Relaxed crystal structures

Y2WO6 (P212121), relaxed in HSE06:
{"group": "P2_12_12_1", "cell": {"a": 5.212, "b": 9.033, "c": 9.898}, "sites": [["Y", "4a", 0.0184, 0.1027, 0.4653], ["Y", "4a", 0.0375, 0.2196, 0.8721], ["W", "4a", 0.0382, 0.4948, 0.3472], ["O", "4a", 0.0855, 0.8438, 0.0318], ["O", "4a", 0.1742, 0.953, 0.2963], ["O", "4a", 0.1845, 0.6364, 0.8199], ["O", "4a", 0.1912, 0.639, 0.2377], ["O", "4a", 0.2308, 0.113, 0.0677], ["O", "4a", 0.2541, 0.4106, 0.9935]]}

La2WO6 (P212121), relaxed in HSE06:
{"group": "P2_12_12_1", "cell": {"a": 5.46, "b": 9.411, "c": 10.362}, "sites": [["La", "4a", 0.0257, 0.1042, 0.4584], ["La", "4a", 0.0262, 0.2204, 0.8665], ["W", "4a", 0.0402, 0.496, 0.3551], ["O", "4a", 0.0686, 0.852, 0.0237], ["O", "4a", 0.1718, 0.952, 0.2778], ["O", "4a", 0.2039, 0.6338, 0.8242], ["O", "4a", 0.1776, 0.6347, 0.2465], ["O", "4a", 0.2163, 0.1099, 0.0606], ["O", "4a", 0.2501, 0.4121, 0.9898]]}

LaHfTaO6 (P212121), relaxed in HSE06:
{"group": "P2_12_12_1", "cell": {"a": 11.325, "b": 7.72, "c": 5.498}, "sites": [["La", "4a", 0.4587, 0.2511, 0.2931], ["Hf", "4a", 0.355, 0.5055, 0.7958], ["Ta", "4a", 0.359, 0.9957, 0.7887], ["O", "4a", 0.298, 0.4398, 0.1346], ["O", "4a", 0.2838, 0.0578, 0.1119], ["O", "4a", 0.5295, 0.4641, 0.9816], ["O", "4a", 0.5167, 0.0368, 0.9786], ["O", "4a", 0.6209, 0.2587, 0.594], ["O", "4a", 0.3573, 0.2435, 0.6966]]}

SmHfTaO6 (P212121), relaxed in HSE06:
{"group": "P2_12_12_1", "cell": {"a": 11.329, "b": 7.62, "c": 5.343}, "sites": [["Sm", "4a", 0.4563, 0.2514, 0.2934], ["Hf", "4a", 0.3555, 0.5073, 0.797], ["Ta", "4a", 0.3598, 0.995, 0.7906], ["O", "4a", 0.2993, 0.4333, 0.1429], ["O", "4a", 0.2852, 0.0645, 0.121], ["O", "4a", 0.5298, 0.4605, 0.988], ["O", "4a", 0.5168, 0.0418, 0.985], ["O", "4a", 0.6167, 0.2589, 0.5774], ["O", "4a", 0.3573, 0.2441, 0.6861]]}

YHfTaO6 (P212121), relaxed in HSE06:
{"group": "P2_12_12_1", "cell": {"a": 11.32, "b": 7.55, "c": 5.246}, "sites": [["Y", "4a", 0.4559, 0.253, 0.2934], ["Hf", "4a", 0.3557, 0.5092, 0.7973], ["Ta", "4a", 0.3602, 0.9956, 0.7909], ["O", "4a", 0.3007, 0.4295, 0.1481], ["O", "4a", 0.2855, 0.0683, 0.1248], ["O", "4a", 0.5295, 0.4583, 0.9919], ["O", "4a", 0.5166, 0.0474, 0.989], ["O", "4a", 0.6135, 0.2599, 0.5667], ["O", "4a", 0.3578, 0.2453, 0.6771]]}

AlThTaO6 (P212121), relaxed in HSE06:
{"group": "P2_12_12_1", "cell": {"a": 11.052, "b": 7.372, "c": 5.285}, "sites": [["Th", "4a", 0.4485, 0.2632, 0.2925], ["Al", "4a", 0.3406, 0.5067, 0.7937], ["Ta", "4a", 0.3633, 0.9904, 0.7874], ["O", "4a", 0.294, 0.4428, 0.1177], ["O", "4a", 0.2905, 0.0599, 0.1246], ["O", "4a", 0.5385, 0.4639, 1.0108], ["O", "4a", 0.5245, 0.039, 0.9715], ["O", "4a", 0.6184, 0.2444, 0.5964], ["O", "4a", 0.3586, 0.2554, 0.6994]]}

LuHfTaO6 (P212121), relaxed in HSE06:
{"group": "P2_12_12_1", "cell": {"a": 11.315, "b": 7.514, "c": 5.183}, "sites": [["Lu", "4a", 0.4553, 0.2538, 0.2921], ["Hf", "4a", 0.3561, 0.5105, 0.7975], ["Ta", "4a", 0.3606, 0.9959, 0.7913], ["O", "4a", 0.3016, 0.4279, 0.1518], ["O", "4a", 0.2859, 0.0704, 0.1282], ["O", "4a", 0.5293, 0.4563, 0.9941], ["O", "4a", 0.5164, 0.0511, 0.9914], ["O", "4a", 0.6115, 0.2605, 0.5596], ["O", "4a", 0.3582, 0.246, 0.6728]]}

LuHfTaO6 (P212121), relaxed in HSEsol:
{"group": "P2_12_12_1", "cell": {"a": 11.234, "b": 7.462, "c": 5.136}, "sites": [["Lu", "4a", 0.4549, 0.2527, 0.2916], ["Hf", "4a", 0.356, 0.5099, 0.7977], ["Ta", "4a", 0.3606, 0.9952, 0.7924], ["O", "4a", 0.302, 0.4271, 0.1538], ["O", "4a", 0.2871, 0.0714, 0.1316], ["O", "4a", 0.5294, 0.4552, 0.9948], ["O", "4a", 0.5167, 0.0505, 0.9919], ["O", "4a", 0.6114, 0.2597, 0.5573], ["O", "4a", 0.3579, 0.2455, 0.6731]]}

LuHfTaO6 (P21/c), relaxed in HSE06:
{"group": "P2_1/c", "cell": {"a": 5.246, "b": 14.864, "c": 5.757, "beta": 90.06}, "sites": [["Lu", "4e", 0.7584, 0.0005, 0.1961], ["Ta", "4e", 0.2858, 0.1648, 0.3226], ["Hf", "4e", 0.7791, 0.1671, 0.6775], ["O", "4e", 0.4122, 0.0848, 0.1055], ["O", "4e", 0.9093, 0.0778, 0.8948], ["O", "4e", -0.0208, 0.0986, 0.408], ["O", "4e", 0.4611, 0.0955, 0.5832], ["O", "4e", 0.12, 0.2553, 0.127], ["O", "4e", 0.599, 0.2615, 0.8772]]}

LuHfTaO6 (Pna21), relaxed in HSE06:
{"group": "Pna2_1", "cell": {"a": 11.303, "b": 5.191, "c": 7.507}, "sites": [["Lu", "4a", 0.4555, 0.042, 0.251], ["Hf", "4a", 0.3556, 0.5432, 0.5089], ["Ta", "4a", 0.3611, 0.5478, 0.9948], ["O", "4a", 0.2871, 0.8993, 0.4307], ["O", "4a", 0.2999, 0.8803, 0.0758], ["O", "4a", 0.5236, 0.738, 0.4535], ["O", "4a", 0.5227, 0.747, 0.0471], ["O", "4a", 0.6115, 0.3084, 0.2566], ["O", "4a", 0.3585, 0.421, 0.2438]]}

LuHfTaO6 (Pc), relaxed in HSE06:
{"group": "Pc", "cell": {"a": 15.254, "b": 5.358, "c": 5.237, "beta": 90.02}, "sites": [["Lu", "2a", 0, 0.7812, 0.05], ["Lu", "2a", 0.3296, 0.7687, 0.9538], ["Ta", "2a", 0.1659, 0.3033, 0.0063], ["Ta", "2a", 0.4977, 0.3106, 0.8872], ["Hf", "2a", 0.6807, 0.212, 0.5924], ["Hf", "2a", 0.8293, 0.2905, 0.0832], ["O", "2a", 0.0895, 0.4403, 0.2739], ["O", "2a", 0.0893, 0.0767, 0.8631], ["O", "2a", 0.246, 0.4394, 0.7441], ["O", "2a", 0.2519, 0.0827, 0.1308], ["O", "2a", 0.4245, 0.4275, 0.1808], ["O", "2a", 0.4158, 0.0815, 0.7772], ["O", "2a", 0.563, 0.3933, 0.5679], ["O", "2a", 0.5996, 0.1042, 0.9406], ["O", "2a", 0.73, 0.5178, 0.8336], ["O", "2a", 0.7597, 0.9974, 0.8362], ["O", "2a", 0.8891, 0.4026, 0.7486], ["O", "2a", 0.9317, 0.1095, 0.2023]]}
